Relaxed structures from a DFT study of HNEt2 adsorbed on α-cristobalite SiO2(101) with 4.9 single silanols per nm²

They can include metastable forms and reference structures, such as a clean host or a free molecule. Learned potentials proposed many of the starting structures, and made any amorphous part.

A slab (C4H27NO64Si32), relaxed in r2SCAN+rVV10 with the first 40 atoms held:
128
Lattice="12.8567 0 0 -2.0524 12.6918 0 0 0 29" pbc="T T F"
H 7.08 2.814 5
H 3.353 5.987 5
H -0.375 9.16 5
H 8.755 12.333 5
H 1.73 0.184 5.474
H 10.859 3.357 5.474
H 7.132 6.53 5.474
H 3.405 9.703 5.474
O 5.86 1.102 6.332
O 2.133 4.275 6.332
O 11.262 7.448 6.332
O 7.535 10.621 6.332
Si 6.589 2.542 6.355
Si 2.862 5.715 6.355
Si -0.866 8.888 6.355
Si 8.264 12.061 6.355
Si 2.254 0.294 6.843
O 9.267 0.518 6.773
Si 11.383 3.467 6.843
O 5.539 3.691 6.773
Si 7.656 6.64 6.843
O 1.812 6.864 6.773
Si 3.929 9.813 6.843
O 10.941 10.037 6.773
O 0 2.816 6.898
O 9.129 5.989 6.898
O 5.402 9.162 6.898
O 1.675 12.335 6.898
Si 5.232 0.017 7.345
O 2.383 1.84 7.29
Si 1.505 3.19 7.345
O 11.512 5.013 7.29
Si 10.634 6.363 7.345
O 7.785 8.186 7.29
Si 6.907 9.536 7.345
O 4.058 11.358 7.29
O 7.806 2.577 7.414
O 4.078 5.75 7.414
O 0.351 8.923 7.414
O 9.48 12.096 7.414
Si 1.645 8.064 7.846
Si 10.784 11.239 7.85
Si 9.104 1.717 7.86
O 10.407 2.673 7.863
Si 5.378 4.896 7.86
O 6.684 5.845 7.863
O 2.953 9.012 7.866
O -0.777 12.2 7.862
O 5.255 0.652 8.825
O 1.521 3.818 8.83
O 10.64 7 8.828
O 6.966 10.163 8.823
O 1.376 7.484 9.327
O 8.915 1.153 9.363
O 5.183 4.391 9.385
O 10.63 10.657 9.351
O 0.011 2.182 10.242
O 5.456 8.526 10.221
Si 6.249 9.943 10.247
O 1.723 11.688 10.236
Si 4.593 0.4 10.271
Si 0.834 3.579 10.263
O 9.213 5.314 10.256
Si 9.979 6.741 10.271
O 5.248 11.17 10.511
O 3.586 1.627 10.592
O -0.169 4.8 10.593
O 8.945 7.934 10.623
Si 1.898 7.68 10.843
Si 9.329 1.334 10.92
Si 5.618 4.597 10.936
Si 11.08 10.891 10.89
O 3.368 7.04 10.976
O 10.818 0.753 11.193
O 7.091 3.993 11.185
O 2.049 9.242 11.223
O -0.313 10.3 11.214
O 9.425 2.899 11.323
O -1.698 12.461 11.253
O 5.729 0.384 11.411
Si 12.369 1.138 11.382
O 1.98 3.566 11.405
Si 8.649 4.31 11.408
O 5.715 6.151 11.391
O 11.143 6.783 11.393
Si 4.862 7.526 11.357
O 7.406 9.932 11.391
Si 1.256 10.641 11.39
Si 3.328 2.734 11.744
Si -0.396 5.916 11.745
Si 8.749 9.092 11.733
O 4.563 3.772 11.848
O 0.876 6.909 11.836
O 9.996 10.116 11.809
Si 4.979 12.161 11.794
O 8.301 0.515 11.853
O 4.953 8.269 12.799
H 4.712 9.213 12.837
O -0.239 1.806 12.854
O 8.886 5.024 12.858
O 1.582 11.284 12.851
H 2.524 11.268 13.1
O 4.73 11.311 13.106
H 0.682 1.788 13.153
O 2.995 1.993 13.159
H 9.804 5.051 13.162
O -0.745 5.185 13.161
O 8.552 8.444 13.22
H 8.031 11.636 13.202
H 3.403 1.132 13.306
H -0.39 4.299 13.296
H 8.448 7.485 13.261
H 5.882 10.911 13.889
H 7.076 9.681 14.04
C 7.886 11.548 14.278
H 8.657 0.576 14.518
H 10.386 0.922 14.54
N 6.778 10.566 14.465
H 8.793 11.116 14.709
C 9.624 0.214 14.87
H 4.459 9.484 15.408
H 5.739 8.276 15.511
C 5.364 9.203 15.947
C 6.398 10.307 15.874
H 9.628 0.205 15.96
H 6.004 11.237 16.28
H 7.305 10.049 16.428
H 5.1 9.013 16.987

A slab (C4H27NO64Si32), relaxed in r2SCAN+rVV10 with the first 40 atoms held:
128
Lattice="12.8567 0 0 -2.0524 12.6918 0 0 0 29" pbc="T T F"
H 7.08 2.814 5
H 3.353 5.987 5
H -0.375 9.16 5
H 8.755 12.333 5
H 1.73 0.184 5.474
H 10.859 3.357 5.474
H 7.132 6.53 5.474
H 3.405 9.703 5.474
O 5.86 1.102 6.332
O 2.133 4.275 6.332
O 11.262 7.448 6.332
O 7.535 10.621 6.332
Si 6.589 2.542 6.355
Si 2.862 5.715 6.355
Si -0.866 8.888 6.355
Si 8.264 12.061 6.355
Si 2.254 0.294 6.843
O 9.267 0.518 6.773
Si 11.383 3.467 6.843
O 5.539 3.691 6.773
Si 7.656 6.64 6.843
O 1.812 6.864 6.773
Si 3.929 9.813 6.843
O 10.941 10.037 6.773
O 0 2.816 6.898
O 9.129 5.989 6.898
O 5.402 9.162 6.898
O 1.675 12.335 6.898
Si 5.232 0.017 7.345
O 2.383 1.84 7.29
Si 1.505 3.19 7.345
O 11.512 5.013 7.29
Si 10.634 6.363 7.345
O 7.785 8.186 7.29
Si 6.907 9.536 7.345
O 4.058 11.358 7.29
O 7.806 2.577 7.414
O 4.078 5.75 7.414
O 0.351 8.923 7.414
O 9.48 12.096 7.414
Si 10.775 11.238 7.846
Si 9.107 1.72 7.852
O 10.408 2.677 7.863
Si 5.377 4.891 7.856
O 6.68 5.846 7.864
Si 1.65 8.068 7.857
O 2.956 9.017 7.863
O -0.775 12.188 7.866
O 5.275 0.626 8.836
O 1.531 3.826 8.827
O 10.667 7.004 8.823
O 6.926 10.168 8.828
O 10.519 10.656 9.328
O 8.934 1.155 9.354
O 5.18 4.327 9.359
O 1.451 7.534 9.372
O 0.093 2.136 10.232
O 9.193 5.326 10.206
O 5.469 8.5 10.243
Si 4.612 0.371 10.283
Si 0.872 3.557 10.27
Si 9.982 6.74 10.252
Si 6.255 9.92 10.269
O 1.752 11.66 10.259
O 3.599 1.596 10.58
O -0.153 4.758 10.616
O 8.956 7.938 10.589
O 5.246 11.129 10.612
Si 11.036 10.835 10.847
Si 9.397 1.369 10.893
Si 5.641 4.521 10.902
Si 1.903 7.731 10.917
O -0.357 10.185 10.998
O 7.124 3.932 11.138
O 10.869 0.761 11.154
O 3.377 7.122 11.155
O -1.684 12.394 11.249
O 9.51 2.936 11.275
O 5.736 6.085 11.298
O 5.756 0.381 11.424
Si 12.426 1.099 11.372
O 2.029 3.563 11.4
Si 8.671 4.309 11.363
O 11.133 6.744 11.391
Si 4.928 7.479 11.386
O 1.99 9.275 11.381
O 7.416 9.919 11.396
Si 1.145 10.665 11.392
Si 3.352 2.69 11.746
Si -0.398 5.889 11.748
Si 8.735 9.054 11.742
O 8.338 0.599 11.827
O 4.605 3.712 11.846
O 0.86 6.901 11.842
O 10.004 10.054 11.824
Si 5.052 12.244 11.782
O -0.169 1.774 12.836
O 8.896 5.035 12.811
O 5.139 8.182 12.845
O 1.214 11.447 12.795
H 0.754 1.766 13.13
O 3.013 1.915 13.139
H 3.292 0.987 13.186
H 9.796 4.978 13.161
O -0.739 5.178 13.176
H 8.682 7.388 13.232
H 6.048 8.207 13.173
O 8.436 8.319 13.165
H 4.818 10.576 13.235
O 4.941 11.531 13.228
H -0.383 4.295 13.323
H 0.89 10.955 13.652
H -1.215 9.377 13.768
H 1 8.364 13.963
H -1.493 11.856 13.978
H 2.98 9.859 14.345
H 9.955 11.005 14.615
C -1.07 9.877 14.73
C 11.02 11.182 14.765
C 1.159 8.871 14.918
N 0.372 10.112 14.886
H 3.224 8.262 15.06
C 2.629 9.173 15.117
H -1.438 9.189 15.505
H 0.787 8.195 15.701
H 0.533 10.628 15.748
H -1.711 11.688 15.726
H 2.81 9.638 16.09

A slab (C4H27NO64Si32), relaxed in r2SCAN+rVV10 with the first 40 atoms held:
128
Lattice="12.8567 0 0 -2.0524 12.6918 0 0 0 29" pbc="T T F"
H 7.08 2.814 5
H 3.353 5.987 5
H -0.375 9.16 5
H 8.755 12.333 5
H 1.73 0.184 5.474
H 10.859 3.357 5.474
H 7.132 6.53 5.474
H 3.405 9.703 5.474
O 5.86 1.102 6.332
O 2.133 4.275 6.332
O 11.262 7.448 6.332
O 7.535 10.621 6.332
Si 6.589 2.542 6.355
Si 2.862 5.715 6.355
Si -0.866 8.888 6.355
Si 8.264 12.061 6.355
Si 2.254 0.294 6.843
O 9.267 0.518 6.773
Si 11.383 3.467 6.843
O 5.539 3.691 6.773
Si 7.656 6.64 6.843
O 1.812 6.864 6.773
Si 3.929 9.813 6.843
O 10.941 10.037 6.773
O 0 2.816 6.898
O 9.129 5.989 6.898
O 5.402 9.162 6.898
O 1.675 12.335 6.898
Si 5.232 0.017 7.345
O 2.383 1.84 7.29
Si 1.505 3.19 7.345
O 11.512 5.013 7.29
Si 10.634 6.363 7.345
O 7.785 8.186 7.29
Si 6.907 9.536 7.345
O 4.058 11.358 7.29
O 7.806 2.577 7.414
O 4.078 5.75 7.414
O 0.351 8.923 7.414
O 9.48 12.096 7.414
Si 9.1 1.718 7.846
O 10.407 2.669 7.866
Si 5.38 4.893 7.852
O 6.68 5.85 7.862
Si 1.65 8.064 7.856
O 2.953 9.018 7.864
Si 10.779 11.241 7.857
O -0.771 12.19 7.863
O 5.253 0.648 8.828
O 1.548 3.799 8.836
O 10.659 6.998 8.828
O 6.94 10.177 8.823
O 8.845 1.135 9.327
O 5.207 4.329 9.355
O 1.453 7.502 9.36
O 10.579 10.708 9.372
O 9.223 5.31 10.237
O 5.468 8.498 10.206
O 1.741 11.674 10.244
Si 4.581 0.402 10.269
O 0.076 2.144 10.259
Si 0.885 3.546 10.283
Si 10.001 6.731 10.271
Si 6.255 9.913 10.252
O 3.573 1.612 10.609
O -0.127 4.772 10.58
O 8.979 7.933 10.619
O 5.227 11.109 10.588
Si 9.362 1.315 10.846
Si 5.671 4.542 10.893
Si 1.914 7.697 10.903
Si 11.032 10.906 10.916
O 10.826 0.666 10.998
O 3.397 7.108 11.14
O 9.498 2.874 11.249
O 7.142 3.934 11.156
O -0.352 10.295 11.153
O 5.783 6.109 11.276
O 2.008 9.261 11.301
O 5.742 0.4 11.397
Si 12.327 1.148 11.392
O 2.03 3.554 11.424
Si 8.699 4.271 11.375
O 11.16 6.738 11.4
Si 4.944 7.483 11.364
O 7.405 9.919 11.39
Si 1.198 10.654 11.387
O -1.735 12.451 11.379
Si -0.374 5.865 11.746
Si 8.732 9.065 11.75
Si 5.008 12.226 11.741
O 8.331 0.532 11.822
Si 3.378 2.725 11.78
O 4.61 3.772 11.828
O 0.879 6.886 11.847
O 9.988 10.079 11.844
O 12.396 1.93 12.795
O 8.962 4.94 12.841
O 5.171 8.209 12.811
O 1.404 11.357 12.847
H 9.886 4.932 13.134
O -0.713 5.088 13.138
H 3.138 1.052 13.225
O 3.268 2.006 13.224
H -0.435 4.16 13.184
H 6.072 8.153 13.16
O 8.388 8.356 13.178
H 4.955 10.559 13.231
H 2.312 11.384 13.176
O 4.71 11.491 13.165
H 8.75 7.476 13.33
H 12.082 1.442 13.659
H 8.023 12.481 13.721
H 9.628 2.238 14.006
H 10.334 11.602 13.972
H 1.367 0.558 14.505
H 8.273 1.277 14.601
C 10.172 0.265 14.702
C 9.322 1.518 14.767
N 11.592 0.591 14.893
C 10.408 12.098 14.944
H -0.351 11.642 15.159
C -1.016 12.502 15.226
H 7.786 12.223 15.448
H 9.407 1.999 15.745
H 10.046 11.381 15.693
H 11.698 1.115 15.759
H 1.135 0.241 16.226

A slab (C4H27NO64Si32), relaxed in r2SCAN+rVV10 with the first 40 atoms held:
128
Lattice="12.8567 0 0 -2.0524 12.6918 0 0 0 29" pbc="T T F"
H 7.08 2.814 5
H 3.353 5.987 5
H -0.375 9.16 5
H 8.755 12.333 5
H 1.73 0.184 5.474
H 10.859 3.357 5.474
H 7.132 6.53 5.474
H 3.405 9.703 5.474
O 5.86 1.102 6.332
O 2.133 4.275 6.332
O 11.262 7.448 6.332
O 7.535 10.621 6.332
Si 6.589 2.542 6.355
Si 2.862 5.715 6.355
Si -0.866 8.888 6.355
Si 8.264 12.061 6.355
Si 2.254 0.294 6.843
O 9.267 0.518 6.773
Si 11.383 3.467 6.843
O 5.539 3.691 6.773
Si 7.656 6.64 6.843
O 1.812 6.864 6.773
Si 3.929 9.813 6.843
O 10.941 10.037 6.773
O 0 2.816 6.898
O 9.129 5.989 6.898
O 5.402 9.162 6.898
O 1.675 12.335 6.898
Si 5.232 0.017 7.345
O 2.383 1.84 7.29
Si 1.505 3.19 7.345
O 11.512 5.013 7.29
Si 10.634 6.363 7.345
O 7.785 8.186 7.29
Si 6.907 9.536 7.345
O 4.058 11.358 7.29
O 7.806 2.577 7.414
O 4.078 5.75 7.414
O 0.351 8.923 7.414
O 9.48 12.096 7.414
Si 9.107 1.72 7.85
O 10.407 2.678 7.862
Si 5.378 4.89 7.851
O 6.678 5.849 7.863
Si 1.649 8.064 7.851
O 2.953 9.018 7.864
Si 10.782 11.238 7.853
O -0.776 12.197 7.863
O 5.249 0.662 8.821
O 1.521 3.833 8.824
O 10.651 7.013 8.821
O 6.896 10.166 8.833
O 8.936 1.146 9.348
O 5.195 4.293 9.34
O 1.442 7.481 9.343
O 10.612 10.663 9.356
O 9.153 5.39 10.236
O 1.724 11.712 10.246
Si 4.569 0.434 10.261
O 0.038 2.204 10.254
Si 0.841 3.611 10.263
Si 9.965 6.789 10.258
O 5.434 8.577 10.328
Si 6.227 9.988 10.291
O 3.55 1.653 10.571
O -0.168 4.83 10.585
O 8.964 8.013 10.588
O 5.248 11.225 10.617
Si 9.387 1.396 10.882
Si 5.656 4.534 10.875
Si 1.92 7.703 10.875
Si 11.079 10.897 10.891
O 3.38 7.068 11.113
O 10.848 0.773 11.18
O 9.526 2.97 11.217
O 7.125 3.929 11.157
O 5.775 6.108 11.196
O 2.054 9.271 11.224
O -0.314 10.295 11.184
O -1.679 12.468 11.244
O 5.709 0.465 11.4
Si 12.399 1.151 11.388
O 1.995 3.624 11.398
Si 8.67 4.329 11.37
O 11.118 6.798 11.394
Si 4.917 7.464 11.394
O 7.419 10.008 11.395
Si 1.246 10.657 11.387
Si 3.326 2.763 11.731
Si -0.409 5.943 11.739
Si 8.737 9.138 11.727
O 8.312 0.664 11.831
O 4.592 3.765 11.825
O 0.856 6.945 11.834
O 10.011 10.126 11.837
Si 4.998 12.329 11.796
O 8.914 4.997 12.839
O -0.21 1.808 12.861
O 5.077 8.013 12.911
O 1.522 11.309 12.853
O 2.981 2.03 13.146
H 0.707 1.782 13.17
H 9.827 4.964 13.156
O -0.763 5.213 13.153
H 5.98 8.114 13.232
O 8.394 8.428 13.161
H 2.438 11.268 13.168
O 4.722 11.667 13.225
H 3.417 1.192 13.329
H -0.343 4.365 13.334
H 8.771 7.559 13.332
H 8.123 11.919 13.343
H 5.542 11.327 13.774
H 7.153 10.016 14.202
C 7.903 11.882 14.412
H 8.625 0.894 14.469
H 10.343 1.288 14.606
N 6.821 10.896 14.592
C 9.573 0.574 14.904
H 8.815 11.541 14.923
H 4.706 9.498 15.452
H 6.138 8.519 15.783
H 9.488 0.611 15.991
C 6.454 10.649 15.993
C 5.585 9.411 16.092
H 5.911 11.522 16.361
H 7.354 10.54 16.616
H 5.253 9.252 17.118

A slab (C4H27NO64Si32), relaxed in r2SCAN+rVV10 with the first 40 atoms held:
128
Lattice="12.8567 0 0 -2.0524 12.6918 0 0 0 29" pbc="T T F"
H 7.08 2.814 5
H 3.353 5.987 5
H -0.375 9.16 5
H 8.755 12.333 5
H 1.73 0.184 5.474
H 10.859 3.357 5.474
H 7.132 6.53 5.474
H 3.405 9.703 5.474
O 5.86 1.102 6.332
O 2.133 4.275 6.332
O 11.262 7.448 6.332
O 7.535 10.621 6.332
Si 6.589 2.542 6.355
Si 2.862 5.715 6.355
Si -0.866 8.888 6.355
Si 8.264 12.061 6.355
Si 2.254 0.294 6.843
O 9.267 0.518 6.773
Si 11.383 3.467 6.843
O 5.539 3.691 6.773
Si 7.656 6.64 6.843
O 1.812 6.864 6.773
Si 3.929 9.813 6.843
O 10.941 10.037 6.773
O 0 2.816 6.898
O 9.129 5.989 6.898
O 5.402 9.162 6.898
O 1.675 12.335 6.898
Si 5.232 0.017 7.345
O 2.383 1.84 7.29
Si 1.505 3.19 7.345
O 11.512 5.013 7.29
Si 10.634 6.363 7.345
O 7.785 8.186 7.29
Si 6.907 9.536 7.345
O 4.058 11.358 7.29
O 7.806 2.577 7.414
O 4.078 5.75 7.414
O 0.351 8.923 7.414
O 9.48 12.096 7.414
Si 9.1 1.719 7.845
O 10.408 2.668 7.868
Si 5.38 4.893 7.852
O 6.681 5.849 7.862
Si 1.65 8.064 7.855
O 2.953 9.019 7.864
Si 10.778 11.239 7.855
O -0.773 12.189 7.864
O 5.238 0.639 8.836
O 1.552 3.81 8.83
O 10.669 7.002 8.826
O 6.946 10.18 8.821
O 8.844 1.145 9.332
O 5.211 4.328 9.356
O 1.459 7.49 9.355
O 10.565 10.685 9.357
O 9.267 5.285 10.224
O 5.478 8.504 10.204
Si 4.607 0.409 10.304
O 0.141 2.118 10.264
Si 0.905 3.544 10.28
Si 10.022 6.718 10.27
Si 6.274 9.912 10.255
O 1.775 11.681 10.316
O -0.131 4.747 10.589
O 8.978 7.897 10.627
O 5.262 11.118 10.605
O 3.608 1.624 10.662
Si 9.395 1.313 10.838
Si 5.702 4.545 10.885
Si 1.937 7.683 10.892
Si 11.052 10.865 10.893
O 10.86 0.661 10.955
O 7.174 3.928 11.127
O 3.42 7.085 11.116
O -0.334 10.237 11.08
O 9.532 2.864 11.271
O 5.819 6.113 11.263
O 2.036 9.244 11.29
O -1.703 12.411 11.344
O 5.799 0.418 11.402
Si 12.367 1.109 11.369
O 2.055 3.579 11.413
Si 8.728 4.262 11.366
O 11.181 6.734 11.398
Si 4.961 7.476 11.354
O 7.432 9.905 11.386
Si 1.197 10.621 11.404
Si -0.356 5.858 11.744
Si 8.751 9.041 11.749
O 8.388 0.533 11.846
Si 3.404 2.766 11.803
O 4.659 3.78 11.843
O 0.906 6.865 11.838
O 10.016 10.041 11.831
Si 5.052 12.232 11.761
O 12.413 1.843 12.805
O 8.967 4.945 12.83
O 5.173 8.197 12.806
O 1.284 11.25 12.897
H 9.883 4.924 13.144
O -0.693 5.095 13.146
H -0.379 4.181 13.208
H 6.069 8.144 13.165
O 8.408 8.348 13.185
H 4.942 10.556 13.234
H 2.152 11.486 13.24
O 4.79 11.508 13.193
O 3.286 2.131 13.285
H 8.757 7.463 13.338
H 8.414 11.778 13.278
H 11.676 1.495 13.456
H 2.533 1.561 13.459
H 9.622 1.105 13.849
H 10.729 12.077 14.228
N 10.492 0.875 14.324
C 8.566 12.096 14.313
H 9.994 10.542 14.689
C 9.921 11.623 14.805
H 7.764 11.642 14.912
H 10.862 3.48 15.006
H 9.138 3.098 15.095
C 10.105 2.942 15.579
C 10.441 1.466 15.667
H 10.076 11.856 15.86
H 11.418 1.33 16.136
H 9.705 0.94 16.291
H 10.057 3.386 16.573

A slab (C4H27NO64Si32), relaxed in r2SCAN+rVV10 with the first 40 atoms held:
128
Lattice="12.8567 0 0 -2.0524 12.6918 0 0 0 29" pbc="T T F"
H 7.08 2.814 5
H 3.353 5.987 5
H -0.375 9.16 5
H 8.755 12.333 5
H 1.73 0.184 5.474
H 10.859 3.357 5.474
H 7.132 6.53 5.474
H 3.405 9.703 5.474
O 5.86 1.102 6.332
O 2.133 4.275 6.332
O 11.262 7.448 6.332
O 7.535 10.621 6.332
Si 6.589 2.542 6.355
Si 2.862 5.715 6.355
Si -0.866 8.888 6.355
Si 8.264 12.061 6.355
Si 2.254 0.294 6.843
O 9.267 0.518 6.773
Si 11.383 3.467 6.843
O 5.539 3.691 6.773
Si 7.656 6.64 6.843
O 1.812 6.864 6.773
Si 3.929 9.813 6.843
O 10.941 10.037 6.773
O 0 2.816 6.898
O 9.129 5.989 6.898
O 5.402 9.162 6.898
O 1.675 12.335 6.898
Si 5.232 0.017 7.345
O 2.383 1.84 7.29
Si 1.505 3.19 7.345
O 11.512 5.013 7.29
Si 10.634 6.363 7.345
O 7.785 8.186 7.29
Si 6.907 9.536 7.345
O 4.058 11.358 7.29
O 7.806 2.577 7.414
O 4.078 5.75 7.414
O 0.351 8.923 7.414
O 9.48 12.096 7.414
Si 10.775 11.237 7.848
Si 9.109 1.72 7.853
O 10.407 2.679 7.863
Si 5.379 4.893 7.854
O 6.68 5.849 7.862
Si 1.65 8.064 7.851
O 2.952 9.021 7.865
O -0.773 12.187 7.866
O 5.227 0.631 8.841
O 1.528 3.842 8.815
O 10.664 7.005 8.823
O 6.93 10.181 8.823
O 1.454 7.487 9.348
O 10.534 10.653 9.334
O 8.954 1.149 9.357
O 5.202 4.33 9.358
O 0.116 2.143 10.232
O 9.188 5.347 10.227
O 5.46 8.527 10.23
Si 4.593 0.435 10.315
Si 0.869 3.579 10.258
Si 9.986 6.756 10.258
Si 6.26 9.935 10.264
O 1.74 11.715 10.344
O -0.18 4.768 10.584
O 8.97 7.964 10.589
O 5.252 11.146 10.61
O 3.607 1.662 10.655
Si 9.432 1.375 10.891
Si 5.664 4.553 10.895
Si 1.922 7.685 10.885
Si 11.043 10.839 10.856
O -0.351 10.178 11.022
O 3.4 7.088 11.124
O 10.903 0.779 11.171
O 7.134 3.934 11.162
O -1.657 12.396 11.244
O 9.525 2.944 11.26
O 5.795 6.123 11.261
O 2.023 9.247 11.285
O 5.79 0.436 11.406
Si 12.467 1.11 11.383
O 2.021 3.634 11.38
Si 8.683 4.313 11.374
O 11.139 6.76 11.394
Si 4.941 7.487 11.367
O 7.42 9.939 11.391
Si 1.165 10.614 11.375
Si -0.397 5.888 11.735
Si 8.737 9.073 11.746
O 8.373 0.6 11.831
Si 3.337 2.785 11.812
O 0.875 6.884 11.827
O 10.009 10.07 11.838
Si 5.068 12.274 11.759
O 4.612 3.797 11.852
O -0.101 1.776 12.841
O 8.919 5.005 12.837
O 5.129 8.189 12.829
O 1.308 11.286 12.849
H 0.828 1.776 13.129
O 3.001 2.143 13.237
H 9.83 4.966 13.161
O -0.744 5.166 13.155
H 6.034 8.205 13.169
O 8.401 8.334 13.158
H 4.775 10.628 13.237
O 4.888 11.584 13.22
H 6.324 2.103 13.297
H -0.339 4.308 13.323
H 8.709 7.426 13.262
H 0.934 10.825 13.601
H 3.787 1.69 13.783
H 5.206 0.231 14.057
C 6.146 2.005 14.37
N 4.989 1.105 14.532
H 4.973 3.807 14.59
H 6.721 4.047 14.678
H 7.044 1.55 14.811
C 5.906 3.381 14.964
H 0.72 12.589 15.444
H 2.056 11.432 15.615
C 4.671 0.799 15.931
C 1.621 12.352 16.014
H 5.865 3.357 16.054
H 4.252 1.696 16.391
H 5.585 0.545 16.487
H 1.335 12.164 17.049

A slab (C4H27NO64Si32), relaxed in r2SCAN+rVV10 with the first 40 atoms held:
128
Lattice="12.8567 0 0 -2.0524 12.6918 0 0 0 29" pbc="T T F"
H 7.08 2.814 5
H 3.353 5.987 5
H -0.375 9.16 5
H 8.755 12.333 5
H 1.73 0.184 5.474
H 10.859 3.357 5.474
H 7.132 6.53 5.474
H 3.405 9.703 5.474
O 5.86 1.102 6.332
O 2.133 4.275 6.332
O 11.262 7.448 6.332
O 7.535 10.621 6.332
Si 6.589 2.542 6.355
Si 2.862 5.715 6.355
Si -0.866 8.888 6.355
Si 8.264 12.061 6.355
Si 2.254 0.294 6.843
O 9.267 0.518 6.773
Si 11.383 3.467 6.843
O 5.539 3.691 6.773
Si 7.656 6.64 6.843
O 1.812 6.864 6.773
Si 3.929 9.813 6.843
O 10.941 10.037 6.773
O 0 2.816 6.898
O 9.129 5.989 6.898
O 5.402 9.162 6.898
O 1.675 12.335 6.898
Si 5.232 0.017 7.345
O 2.383 1.84 7.29
Si 1.505 3.19 7.345
O 11.512 5.013 7.29
Si 10.634 6.363 7.345
O 7.785 8.186 7.29
Si 6.907 9.536 7.345
O 4.058 11.358 7.29
O 7.806 2.577 7.414
O 4.078 5.75 7.414
O 0.351 8.923 7.414
O 9.48 12.096 7.414
Si 9.105 1.72 7.853
O 10.408 2.675 7.863
Si 5.378 4.89 7.85
O 6.678 5.848 7.863
Si 1.65 8.064 7.852
O 2.953 9.019 7.864
Si 10.782 11.238 7.854
O -0.776 12.196 7.863
O 5.248 0.668 8.816
O 1.527 3.836 8.822
O 10.648 7.014 8.821
O 6.902 10.174 8.829
O 5.192 4.289 9.338
O 1.449 7.482 9.346
O 8.921 1.155 9.355
O 10.615 10.667 9.359
O 0.055 2.19 10.239
O 9.165 5.374 10.23
O 1.739 11.709 10.246
Si 4.576 0.436 10.258
Si 0.846 3.604 10.259
Si 9.966 6.78 10.258
O 5.435 8.571 10.3
Si 6.231 9.983 10.284
O 3.55 1.647 10.574
O -0.17 4.816 10.583
O 8.956 7.993 10.599
O 5.25 11.216 10.617
Si 9.381 1.39 10.89
Si 5.653 4.532 10.871
Si 1.922 7.701 10.88
Si 11.075 10.892 10.898
O 3.385 7.074 11.128
O 10.851 0.778 11.158
O 9.514 2.962 11.244
O 7.123 3.929 11.153
O 5.774 6.107 11.186
O 2.05 9.268 11.235
O -0.31 10.304 11.19
O -1.688 12.461 11.264
O 5.728 0.48 11.384
Si 12.399 1.151 11.38
O 1.997 3.622 11.396
Si 8.666 4.328 11.371
O 11.123 6.79 11.39
Si 4.927 7.469 11.381
O 7.418 9.993 11.391
Si 1.25 10.661 11.39
Si 3.327 2.76 11.731
Si -0.407 5.931 11.736
Si 8.732 9.122 11.739
O 4.592 3.764 11.825
O 0.858 6.933 11.832
O 10.014 10.104 11.835
Si 4.998 12.321 11.792
O 8.327 0.636 11.852
O -0.213 1.834 12.844
O 8.903 5.016 12.833
O 5.122 8.037 12.887
O 1.537 11.32 12.852
O 2.983 2.026 13.146
O -0.757 5.196 13.149
H 2.466 11.309 13.138
H 0.704 1.808 13.155
H 9.816 4.989 13.153
H 6.033 8.207 13.156
O 8.389 8.408 13.17
O 4.653 11.651 13.204
H 8.041 11.888 13.249
H 3.394 1.17 13.311
H -0.382 4.32 13.295
H 8.704 7.504 13.29
H 5.369 11.231 13.828
C 8.398 11.874 14.279
H 11.097 0.049 14.418
H 9.003 10.975 14.421
H 3.946 9.468 14.926
H 6.852 9.942 14.864
N 6.312 10.792 15.01
H 8.722 0.142 15.144
C 7.24 11.907 15.254
H 5.081 8.464 15.819
C 4.486 9.379 15.868
C 5.363 10.59 16.113
H 4.753 11.496 16.177
H 7.61 11.875 16.289
H 3.764 9.263 16.676
H 5.897 10.495 17.069
